Relaxed point defects in GaB26As27 (F-43m)

Each is one defect in a periodic cell, named by the atoms that it adds and removes. Nearby atoms may have rearranged, and its site needn't be the most stable one. Unless it was free, the lattice is the bulk crystal's, which may come from another functional.

One interstitial H atom (As27B26GaH, charge +1), loosely relaxed in r2SCAN:
55
Lattice="-7.2285 0 7.2285 0 7.2285 7.2285 -7.2285 7.2285 0" pbc="T T T"
B -4.813 2.411 2.426
B -9.653 7.223 2.436
B -7.216 4.789 2.451
B -2.431 4.849 2.483
B -4.747 7.186 2.523
B -7.244 9.657 2.503
As -3.619 3.61 3.643
As -6.017 6.002 3.646
As -8.439 8.41 3.63
B -7.225 2.438 4.812
B -9.627 4.821 4.824
B -12.008 7.215 4.794
B -7.213 7.228 4.835
B -2.413 7.243 4.84
B -9.623 9.639 4.834
B -4.819 9.625 4.822
B -7.213 12 4.787
B -4.808 4.815 4.863
As -6.022 3.606 6.049
As -8.428 6.032 6.021
As -3.598 6.026 6.049
As -10.821 8.424 6.019
As -6.016 8.432 6.033
As -8.417 10.837 6.032
B -7.22 4.841 7.239
B -9.62 7.234 7.238
B -4.809 7.233 7.242
B -7.217 9.634 7.24
B -11.982 9.666 7.241
B -2.453 9.676 7.231
B -4.794 12.013 7.231
B -9.641 12.021 7.251
As -8.521 3.718 8.408
As -10.833 6.023 8.42
As -6.015 6.035 8.439
As -8.419 8.432 8.439
As -3.61 8.435 8.442
As -10.817 10.842 8.429
As -6.018 10.838 8.439
H -7.31 2.191 8.504
As -13.005 8.413 8.501
As -8.518 13.142 8.559
B -4.8 4.825 9.623
B -7.219 7.232 9.652
B -9.62 9.632 9.651
As -8.414 10.839 10.85
As -13.225 10.85 10.821
As -10.831 13.258 10.838
As -8.418 6.042 10.868
As -10.808 8.424 10.873
As -6.017 8.432 10.852
As -13.113 13.107 13.114
As -8.531 8.574 13.169
As -10.848 10.846 13.242
Ga -14.444 14.412 14.422

One interstitial H atom (As27B26GaH, charge -1), loosely relaxed in r2SCAN:
55
Lattice="-7.2285 0 7.2285 0 7.2285 7.2285 -7.2285 7.2285 0" pbc="T T T"
B -2.43 2.441 0.017
B -4.791 4.799 0.019
B -4.814 2.414 2.418
B -7.215 4.808 2.45
B -9.65 7.24 2.45
As -3.608 3.621 3.619
As -6.021 6.043 3.622
As -8.415 8.434 3.623
B -7.228 2.449 4.8
B -4.817 4.828 4.827
B -12.011 7.229 4.798
B -9.629 9.64 4.826
B -4.841 9.616 4.843
B -7.22 7.236 4.86
As -6.026 3.629 6.032
As -8.435 6.019 5.989
As -3.608 6.034 6.028
As -10.828 8.43 6.03
As -6.034 8.423 6.018
As -8.423 10.847 6.028
Ga -7.218 0.011 7.216
B -7.231 4.86 7.222
B -9.599 7.224 7.22
B -4.819 7.235 7.234
B -7.221 9.636 7.234
B -12.011 9.676 7.234
B -9.655 12.028 7.241
As -8.418 3.632 8.424
As -10.826 6.038 8.424
As -6.033 6.026 8.412
As -8.431 8.424 8.411
As -3.603 8.433 8.437
As -10.835 10.85 8.418
As -6.025 10.854 8.438
As -13.135 8.553 8.548
As -8.528 13.155 8.551
B -9.632 4.825 9.642
B -4.846 4.858 9.604
B -7.223 7.234 9.633
B -9.598 9.609 9.604
B -7.226 2.444 9.67
B -12.011 7.233 9.672
As -8.424 6.034 10.841
As -10.834 8.433 10.839
As -6.024 8.434 10.846
As -8.392 10.815 10.8
As -13.253 10.85 10.837
As -10.873 13.294 10.8
H -10.736 10.95 11.011
B -10.019 11.668 11.678
B -9.662 7.245 12.025
B -14.443 12.023 12.026
As -8.552 8.569 13.137
As -13.121 13.132 13.136
As -10.886 10.803 13.298

One interstitial H atom (As108B104Ga4H, atomic moments summing to 0.6 μB), loosely relaxed in r2SCAN:
217
Lattice="0 14.4571 0 -14.4571 0 0 0 0 14.4571" pbc="T T T"
B -9.64 0.005 0.004
Ga -0.004 0.032 0.033
B -12.03 2.443 0.019
B -9.655 4.797 0.002
Ga -7.229 7.232 0
B 0 9.637 -0.001
B -4.795 9.665 0.004
B -12.027 12.031 0
B -2.435 12.019 0.003
B -7.232 12.051 -0.001
As -1.251 3.644 1.123
As -8.431 1.205 1.205
As -3.62 1.196 1.196
As -10.828 3.617 1.193
As -6.025 3.613 1.201
As -13.25 6.022 1.201
As -3.63 6.04 1.194
As -10.843 8.432 1.203
As -1.204 8.432 1.203
As -13.255 10.842 1.204
As -8.436 10.847 1.203
As -3.615 10.84 1.199
As -6.026 13.25 1.204
As -10.849 13.263 1.208
As -8.542 5.911 1.319
As -5.915 8.553 1.318
As -1.32 13.13 1.316
As -13.152 1.36 1.361
B -12.028 0.02 2.444
B -7.227 -0.001 2.408
B -9.629 2.409 2.41
B -4.821 2.404 2.404
B -12.015 4.833 2.4
B -7.231 4.793 2.434
B -2.424 4.831 2.378
B -14.453 7.228 2.404
B -9.655 7.228 2.434
B -4.8 7.241 2.431
B -12.047 9.637 2.41
B -2.408 9.633 2.408
B -7.227 9.667 2.434
B -4.83 12.038 2.41
B -0.007 12.019 2.437
B -9.639 12.052 2.41
B -2.457 14.416 2.43
B -0.173 2.574 2.573
H -0.855 3.323 3.312
As -1.251 1.124 3.646
As -10.827 1.191 3.62
As -6.025 1.2 3.615
As -8.419 3.614 3.617
As -3.608 3.603 3.603
As -10.828 6.041 3.618
As -6.023 6.025 3.614
As -1.189 6.013 3.603
As -13.253 8.43 3.615
As -8.428 8.433 3.615
As -3.612 8.417 3.613
As -10.842 10.842 3.614
As -6.037 10.834 3.618
As -1.199 10.839 3.616
As -13.252 13.25 3.617
As -3.631 13.241 3.62
As -8.428 13.251 3.615
As -13.172 3.647 3.652
B -9.653 0.002 4.797
B -12.013 2.4 4.834
B -7.23 2.433 4.796
B -2.424 2.379 4.832
B -14.414 4.806 4.808
B -9.628 4.821 4.823
B -4.813 4.813 4.814
B -12.015 7.229 4.796
B -7.226 7.228 4.82
B -2.426 7.224 4.787
B -9.635 9.639 4.821
B -4.818 9.63 4.82
B -0.004 9.661 4.794
B -12.045 12.046 4.82
B -7.222 12.019 4.795
B -2.412 12.04 4.825
B -4.8 14.445 4.798
B 0.001 14.431 4.832
As -8.54 1.316 5.915
As -13.124 5.927 5.93
As -1.316 8.542 5.908
As -5.914 13.134 5.914
As -13.25 1.201 6.023
As -3.629 1.193 6.041
As -10.827 3.615 6.044
As -6.023 3.612 6.026
As -1.189 3.602 6.016
As -8.429 6.024 6.026
As -3.608 6.019 6.021
As -10.839 8.434 6.029
As -6.022 8.429 6.024
As -13.253 10.841 6.027
As -8.43 10.842 6.028
As -3.617 10.835 6.036
As -1.208 13.239 6.036
As -10.84 13.253 6.027
B -14.452 2.404 7.228
B -9.655 2.434 7.23
B -4.801 2.43 7.241
B -12.013 4.794 7.229
B -7.226 4.82 7.228
B -2.427 4.786 7.226
B -9.633 7.229 7.23
B -4.817 7.224 7.224
Ga 0.001 7.239 7.241
B -7.226 9.635 7.228
B -12.02 9.665 7.237
B -2.433 9.659 7.222
B -9.662 12.022 7.238
B -4.793 12.02 7.224
B 0.001 12.043 7.235
B -12.048 14.455 7.228
Ga -7.229 14.452 7.237
B -2.41 14.452 7.234
As -10.843 1.203 8.432
As -1.204 1.203 8.432
As -13.252 3.612 8.431
As -8.429 3.614 8.434
As -3.612 3.611 8.421
As -10.838 6.026 8.435
As -6.022 6.023 8.43
As -8.431 8.433 8.433
As -3.614 8.428 8.429
As -10.843 10.845 8.431
As -6.025 10.84 8.432
As -1.203 10.84 8.434
As -13.252 13.252 8.434
As -3.615 13.251 8.435
As -1.317 5.905 8.543
As -5.914 1.317 8.554
As -13.136 8.555 8.555
As -8.551 13.137 8.554
B 0 0 9.635
B -12.047 2.409 9.637
B -2.408 2.407 9.634
B -9.634 4.821 9.639
B -4.819 4.818 9.632
B -7.226 7.228 9.635
B -9.635 9.637 9.637
B -4.819 9.635 9.636
B -2.408 12.047 9.638
B -12.049 12.053 9.642
B -4.794 0.004 9.666
B -7.227 2.435 9.665
B -0.004 4.794 9.661
B -12.019 7.238 9.665
B -2.433 7.22 9.659
B -14.45 9.671 9.67
B -7.236 12.021 9.664
B -9.667 14.451 9.667
As -13.256 1.204 10.842
As -8.436 1.203 10.847
As -3.616 1.197 10.841
As -10.842 3.614 10.842
As -6.039 3.615 10.836
As -1.199 3.615 10.84
As -13.253 6.027 10.841
As -8.431 6.027 10.842
As -3.617 6.032 10.837
As -10.843 8.43 10.845
As -6.025 8.431 10.842
As -1.203 8.433 10.84
As -8.428 10.844 10.845
As -3.614 10.842 10.841
As -6.029 13.253 10.845
As -1.204 13.254 10.842
As -13.262 10.852 10.853
As -10.848 13.264 10.851
B -12.029 0.002 12.031
B -7.232 0 12.05
B -2.435 0.003 12.018
B -4.831 2.41 12.038
B -0.007 2.436 12.019
B -12.045 4.821 12.045
B -7.223 4.795 12.019
B -2.412 4.823 12.041
B -9.662 7.238 12.021
B -4.794 7.223 12.02
B 0.001 7.235 12.042
B -2.408 9.638 12.045
B -7.234 9.663 12.021
B -14.454 12.034 12.032
B -4.82 12.047 12.046
B -9.64 2.411 12.051
B -12.049 9.642 12.052
B -9.64 12.051 12.051
As -1.321 1.315 13.13
As -5.914 5.912 13.135
As -8.549 8.551 13.139
As -6.027 1.203 13.25
As -13.253 3.616 13.249
As -3.632 3.616 13.242
As -1.208 6.035 13.239
As -13.148 13.156 13.157
As -10.85 1.208 13.264
As -8.429 3.614 13.252
As -10.841 6.026 13.252
As -13.253 8.434 13.252
As -3.615 8.434 13.251
As -10.848 10.85 13.266
As -6.028 10.844 13.253
As -1.203 10.842 13.254
As -8.438 13.255 13.254
As -3.615 13.252 13.252
B -2.458 2.43 14.415
B -4.799 4.796 14.444
B 0.001 4.832 14.43
B -7.227 2.408 14.455
B -12.048 7.228 14.455
B -2.409 7.234 14.452
B -9.667 9.668 14.452
B -4.824 14.453 14.452
